Relaxed surfaces of CaBa2In2O6 (I4/mmm)

Miller indices refer to the conventional cell with roughly a = 4.1 Å, c = 20.6 Å. A slab's termination, or an adsorbate's site, needn't be the most stable one. Unless it was free, the lattice is the bulk crystal's, which may come from another functional.

A (001) slab (4 Ba, 2 Ca, 4 In and 12 O atoms), relaxed in r2SCAN:
22
Lattice="4.1242 0 0 0 4.1242 0 0 0 34.1788" pbc="T T F"
O 0 0 7.918
Ba 2.062 2.062 8.195
In 0 0 10
O 2.062 0 10.419
O 0 2.062 10.419
Ca 2.062 2.062 11.924
O 2.062 0 13.42
O 0 2.062 13.42
In 0 0 13.834
Ba 2.062 2.062 15.649
O 0 0 15.944
O 2.062 2.062 18.235
Ba 0 0 18.53
In 2.062 2.062 20.345
O 2.062 0 20.759
O 0 2.062 20.759
Ca 0 0 22.255
O 2.062 0 23.76
O 0 2.062 23.76
In 2.062 2.062 24.179
Ba 0 0 25.984
O 2.062 2.062 26.26

A (101) slab (6 Ba, 3 Ca, 6 In and 18 O atoms), relaxed in r2SCAN:
33
Lattice="4.1242 0 0 -2.0621 10.5375 0 0 0 27.3469" pbc="T T F"
O 0 1.726 7.983
In 2.062 2.259 8.173
O 2.062 4.209 8.812
Ba 2.062 6.848 8.956
O 0 8.554 9.113
Ca 2.062 10.497 9.715
O 2.062 1.125 9.957
Ba 0 3.686 10.449
O 0 6.142 10.988
In 0 8.244 11.203
O 2.062 8.7 11.289
O 0 1.054 11.973
In 2.062 1.437 12.071
O 2.062 3.499 12.473
Ba 2.062 6.073 12.94
O 0 8.289 13.325
Ca 2.062 9.73 13.673
O 2.062 0.634 14.022
Ba 0 2.851 14.407
O 0 5.424 14.874
In 0 7.487 15.276
O 2.062 7.869 15.374
O 0 0.223 16.058
In 2.062 0.679 16.144
O 2.062 2.781 16.359
Ba 2.062 5.238 16.898
O 0 7.799 17.39
Ca 2.062 8.964 17.632
O 2.062 0.37 18.234
Ba 0 2.076 18.391
O 0 4.715 18.535
In 0 6.665 19.174
O 2.062 7.197 19.364
